Relaxed structures from a DFT study of Mo((CH3)3CN) adsorbed on Si-terminated hexagonal MoSi2(10-11)

They can include metastable forms and reference structures, such as a clean host or a free molecule. Learned potentials proposed many of the starting structures, and made any amorphous part.

A slab (C4H9Mo19NSi42), relaxed in rev-vdW-DF2 with the first 27 atoms held:
75
Lattice="10.3614 0 0 -1.1248 10.3002 0 0 0 25" pbc="T T F"
Si 4.466 0.665 6
Si 9.451 2.389 6.018
Si 7.545 4.098 6
Si 2.169 5.822 6.018
Si 0.262 7.532 6
Si 5.248 9.255 6.018
Si 1.502 1.751 6.596
Si 4.58 5.184 6.596
Si 7.659 8.617 6.596
Si 7.383 1.099 7.139
Mo 5.476 2.832 7.148
Si 0.1 4.532 7.139
Mo 8.555 6.265 7.148
Si 3.179 7.965 7.139
Mo 1.273 9.699 7.148
Mo 9.818 0.487 7.717
Mo 2.536 3.92 7.717
Mo 5.614 7.354 7.717
Si 3.408 1.566 8.296
Mo 8.417 3.292 8.287
Si 6.487 4.999 8.296
Mo 1.134 6.726 8.287
Si -0.796 8.433 8.296
Mo 4.213 10.159 8.287
Si 0.491 2.657 8.839
Si 3.57 6.09 8.839
Si 6.649 9.524 8.839
Si 1.421 0.341 9.348
Si 6.329 2.102 9.42
Si 4.455 3.811 9.386
Si 9.443 5.534 9.4
Si 7.548 7.248 9.39
Si 2.192 8.932 9.4
Si 8.692 1.468 10.037
Si 1.495 4.906 10.072
Si 4.598 8.339 10.081
Mo 2.334 2.51 10.513
Mo 5.423 5.982 10.492
Si 4.315 0.786 10.559
Si 7.311 4.247 10.558
Si 0.09 7.662 10.551
Mo 8.575 9.439 10.55
Mo 9.735 3.69 11.137
Mo 6.756 0.172 11.205
Mo 2.509 7.04 11.179
Si 0.288 1.388 11.458
Mo 5.233 3.017 11.624
Mo 8.331 6.443 11.624
Mo 1.108 9.85 11.628
Si 3.372 4.67 11.934
Si 6.423 8.08 11.886
Si 3.502 9.233 12.246
Si 7.622 2.486 12.274
Si 0.403 5.87 12.251
Si 1.362 3.462 12.736
Si 3.251 1.618 12.821
Si 6.26 5.135 12.827
Si 8.602 0.144 12.902
Si 4.558 6.876 12.878
Si 9.212 8.282 12.945
Mo 0.57 0.243 13.504
N 1.77 2.133 13.935
C 1.834 2.273 15.43
H 3.501 3.667 15.438
H -0.219 3.014 15.508
H 1.026 4.292 15.523
H 2.183 0.108 15.559
H 3.99 1.966 15.602
H 0.422 0.603 15.709
C 3.226 2.703 15.893
C 0.779 3.283 15.89
C 1.486 0.872 15.956
H 3.247 2.814 16.989
H 0.736 3.323 16.989
H 1.52 0.802 17.054

A slab (C4H9Mo19NSi42), relaxed in rev-vdW-DF2 with the first 27 atoms held:
75
Lattice="10.3614 0 0 -1.1248 10.3002 0 0 0 25" pbc="T T F"
Si 4.466 0.665 6
Si 9.451 2.389 6.018
Si 7.545 4.098 6
Si 2.169 5.822 6.018
Si 0.262 7.532 6
Si 5.248 9.255 6.018
Si 1.502 1.751 6.596
Si 4.58 5.184 6.596
Si 7.659 8.617 6.596
Si 7.383 1.099 7.139
Mo 5.476 2.832 7.148
Si 0.1 4.532 7.139
Mo 8.555 6.265 7.148
Si 3.179 7.965 7.139
Mo 1.273 9.699 7.148
Mo 9.818 0.487 7.717
Mo 2.536 3.92 7.717
Mo 5.614 7.354 7.717
Si 3.408 1.566 8.296
Mo 8.417 3.292 8.287
Si 6.487 4.999 8.296
Mo 1.134 6.726 8.287
Si -0.796 8.433 8.296
Mo 4.213 10.159 8.287
Si 0.491 2.657 8.839
Si 3.57 6.09 8.839
Si 6.649 9.524 8.839
Si 4.499 3.775 9.348
Si 1.39 0.381 9.39
Si 6.396 2.066 9.4
Si 9.408 5.536 9.42
Si 7.534 7.244 9.386
Si 2.161 8.967 9.4
Si 1.41 4.901 10.036
Si 8.802 1.472 10.081
Si 4.574 8.339 10.072
Mo 2.417 2.572 10.55
Mo 5.413 5.943 10.514
Mo 8.501 9.416 10.491
Si 4.294 0.795 10.551
Si 7.393 4.22 10.559
Si 0.029 7.681 10.558
Mo 2.452 7.123 11.136
Mo 6.713 0.173 11.179
Mo 9.835 3.605 11.206
Si 3.366 4.822 11.458
Mo 5.311 2.984 11.628
Mo 8.311 6.45 11.624
Mo 1.048 9.876 11.625
Si 0.265 1.214 11.886
Si 6.45 8.104 11.934
Si 7.705 2.367 12.246
Si 0.34 5.919 12.273
Si 3.482 9.303 12.251
Si 4.44 6.895 12.735
Si 6.329 5.052 12.823
Si 9.339 8.569 12.826
Si 8.762 0.009 12.878
Si 3.055 1.416 12.945
Si 1.321 3.576 12.902
Mo 3.651 3.676 13.503
N 4.845 5.567 13.935
C 4.905 5.713 15.43
H 6.519 7.166 15.427
H 2.827 6.38 15.505
H 4.024 7.702 15.517
H 5.332 3.563 15.569
H 7.071 5.486 15.6
H 3.555 3.99 15.716
C 6.28 6.195 15.889
C 3.814 6.686 15.887
C 4.608 4.302 15.961
H 6.3 6.314 16.984
H 3.771 6.726 16.986
H 4.641 4.242 17.059

A slab (C4H9Mo19NSi42), relaxed in rev-vdW-DF2 with the first 27 atoms held:
75
Lattice="10.3614 0 0 -1.1248 10.3002 0 0 0 25" pbc="T T F"
Si 4.466 0.665 6
Si 9.451 2.389 6.018
Si 7.545 4.098 6
Si 2.169 5.822 6.018
Si 0.262 7.532 6
Si 5.248 9.255 6.018
Si 1.502 1.751 6.596
Si 4.58 5.184 6.596
Si 7.659 8.617 6.596
Si 7.383 1.099 7.139
Mo 5.476 2.832 7.148
Si 0.1 4.532 7.139
Mo 8.555 6.265 7.148
Si 3.179 7.965 7.139
Mo 1.273 9.699 7.148
Mo 9.818 0.487 7.717
Mo 2.536 3.92 7.717
Mo 5.614 7.354 7.717
Si 3.408 1.566 8.296
Mo 8.417 3.292 8.287
Si 6.487 4.999 8.296
Mo 1.134 6.726 8.287
Si -0.796 8.433 8.296
Mo 4.213 10.159 8.287
Si 0.491 2.657 8.839
Si 3.57 6.09 8.839
Si 6.649 9.524 8.839
Si 4.499 3.775 9.348
Si 1.39 0.381 9.39
Si 6.396 2.066 9.4
Si 9.408 5.536 9.42
Si 7.534 7.244 9.386
Si 2.161 8.968 9.4
Si 1.409 4.901 10.036
Si 8.802 1.473 10.082
Si 4.574 8.339 10.072
Mo 2.417 2.572 10.55
Mo 5.412 5.943 10.514
Mo 8.502 9.416 10.491
Si 4.294 0.795 10.551
Si 7.394 4.22 10.559
Si 0.028 7.681 10.558
Mo 2.452 7.123 11.136
Mo 6.713 0.173 11.179
Mo 9.836 3.605 11.206
Si 3.365 4.822 11.458
Mo 5.311 2.985 11.629
Mo 8.311 6.45 11.625
Mo 1.048 9.877 11.624
Si 0.266 1.214 11.887
Si 6.45 8.104 11.933
Si 7.705 2.366 12.246
Si 0.34 5.918 12.273
Si 3.482 9.303 12.252
Si 4.438 6.897 12.734
Si 6.328 5.054 12.825
Si 9.339 8.569 12.826
Si 8.762 0.009 12.878
Si 3.057 1.415 12.945
Si 1.324 3.576 12.904
Mo 3.657 3.675 13.502
N 4.841 5.57 13.936
C 4.902 5.725 15.428
H 6.424 7.274 15.412
H 2.788 6.266 15.512
H 3.902 7.659 15.505
H 5.456 3.605 15.582
H 7.079 5.631 15.587
H 3.66 3.923 15.727
C 6.248 6.292 15.879
C 3.757 6.635 15.885
C 4.691 4.302 15.97
H 6.266 6.417 16.972
H 3.718 6.682 16.984
H 4.724 4.257 17.069

A slab (C4H9Mo19NSi42), relaxed in rev-vdW-DF2 with the first 27 atoms held:
75
Lattice="10.3614 0 0 -1.1248 10.3002 0 0 0 25" pbc="T T F"
Si 4.466 0.665 6
Si 9.451 2.389 6.018
Si 7.545 4.098 6
Si 2.169 5.822 6.018
Si 0.262 7.532 6
Si 5.248 9.255 6.018
Si 1.502 1.751 6.596
Si 4.58 5.184 6.596
Si 7.659 8.617 6.596
Si 7.383 1.099 7.139
Mo 5.476 2.832 7.148
Si 0.1 4.532 7.139
Mo 8.555 6.265 7.148
Si 3.179 7.965 7.139
Mo 1.273 9.699 7.148
Mo 9.818 0.487 7.717
Mo 2.536 3.92 7.717
Mo 5.614 7.354 7.717
Si 3.408 1.566 8.296
Mo 8.417 3.292 8.287
Si 6.487 4.999 8.296
Mo 1.134 6.726 8.287
Si -0.796 8.433 8.296
Mo 4.213 10.159 8.287
Si 0.491 2.657 8.839
Si 3.57 6.09 8.839
Si 6.649 9.524 8.839
Si 1.399 0.381 9.382
Si 6.386 2.082 9.399
Si 4.489 3.776 9.383
Si 9.415 5.526 9.419
Si 7.542 7.238 9.369
Si 2.161 8.963 9.395
Si 8.813 1.454 10.033
Si 1.437 4.901 10.055
Si 4.572 8.335 10.053
Mo 5.402 5.963 10.521
Mo 8.501 9.405 10.488
Si 4.301 0.804 10.561
Mo 2.424 2.576 10.568
Si 7.353 4.247 10.627
Si 0.044 7.662 10.552
Mo 2.469 7.106 11.14
Mo 6.721 0.176 11.168
Mo 9.809 3.608 11.173
Si 3.377 4.833 11.566
Mo 8.319 6.471 11.613
Mo 1.042 9.848 11.602
Mo 5.319 2.958 11.687
Si 6.456 8.133 11.832
Si 0.255 1.211 11.861
Si 7.776 2.299 12.137
Si 3.491 9.273 12.219
Si 0.336 5.883 12.267
Si 9.362 8.547 12.818
Si 2.996 1.362 12.915
Si 1.21 3.56 12.935
Si 6.312 5.463 12.92
Si 4.425 6.925 12.859
Si 7.677 10.283 12.88
Mo 3.566 3.519 13.547
N 5.672 3.933 13.654
H 5.808 1.399 14.658
H 7.499 1.946 14.784
C 6.039 3.537 15.074
H 8.049 4.37 15.056
C 6.486 2.08 15.193
H 3.942 2.97 15.585
C 7.126 4.448 15.651
H 6.811 5.504 15.661
H 4.343 4.763 15.764
C 4.728 3.732 15.865
H 6.519 1.788 16.255
H 7.354 4.147 16.686
H 4.857 3.53 16.939

A slab (C4H9Mo19NSi42), relaxed in rev-vdW-DF2 with the first 27 atoms held:
75
Lattice="10.3614 0 0 -1.1248 10.3002 0 0 0 25" pbc="T T F"
Si 4.466 0.665 6
Si 9.451 2.389 6.018
Si 7.545 4.098 6
Si 2.169 5.822 6.018
Si 0.262 7.532 6
Si 5.248 9.255 6.018
Si 1.502 1.751 6.596
Si 4.58 5.184 6.596
Si 7.659 8.617 6.596
Si 7.383 1.099 7.139
Mo 5.476 2.832 7.148
Si 0.1 4.532 7.139
Mo 8.555 6.265 7.148
Si 3.179 7.965 7.139
Mo 1.273 9.699 7.148
Mo 9.818 0.487 7.717
Mo 2.536 3.92 7.717
Mo 5.614 7.354 7.717
Si 3.408 1.566 8.296
Mo 8.417 3.292 8.287
Si 6.487 4.999 8.296
Mo 1.134 6.726 8.287
Si -0.796 8.433 8.296
Mo 4.213 10.159 8.287
Si 0.491 2.657 8.839
Si 3.57 6.09 8.839
Si 6.649 9.524 8.839
Si 1.404 0.363 9.351
Si 6.364 2.125 9.433
Si 4.468 3.808 9.375
Si 9.43 5.553 9.43
Si 7.542 7.239 9.398
Si 2.161 8.953 9.419
Si 8.739 1.483 10.059
Si 1.462 4.904 10.089
Si 4.559 8.328 10.059
Mo 2.331 2.553 10.514
Mo 5.44 5.983 10.476
Mo 8.511 9.422 10.498
Si 4.279 0.847 10.559
Si 7.363 4.253 10.628
Si 0.089 7.684 10.598
Mo 6.66 0.171 11.129
Mo 9.771 3.617 11.127
Mo 2.523 7.017 11.191
Mo 5.269 3.073 11.627
Mo 1.096 9.895 11.578
Si 0.386 1.245 11.73
Mo 8.35 6.532 11.671
Si 3.389 4.682 11.786
Si 6.421 8.116 11.821
Si 3.471 9.277 12.208
Si 0.386 5.796 12.27
Si 7.638 2.469 12.448
Si 8.581 0.168 12.596
Si 3.323 1.684 12.802
Si 6.306 5.182 12.838
Si 4.554 6.837 12.828
Si 1.266 3.348 12.915
Si -0.888 8.792 12.857
Mo 9.675 2.017 13.759
N 8.473 10.091 14.009
H 6.823 8.179 15.095
H 5.975 9.745 15.128
C 8.131 9.875 15.448
H 8.399 1.611 15.547
C 6.786 9.16 15.593
H 9.304 8.064 15.689
H 10.184 1.487 16.03
H -0.136 9.566 15.963
C 9.187 0.986 16.055
C 9.251 9.077 16.117
H 6.542 9.004 16.655
H 8.888 0.982 17.113
H 9.065 8.986 17.198
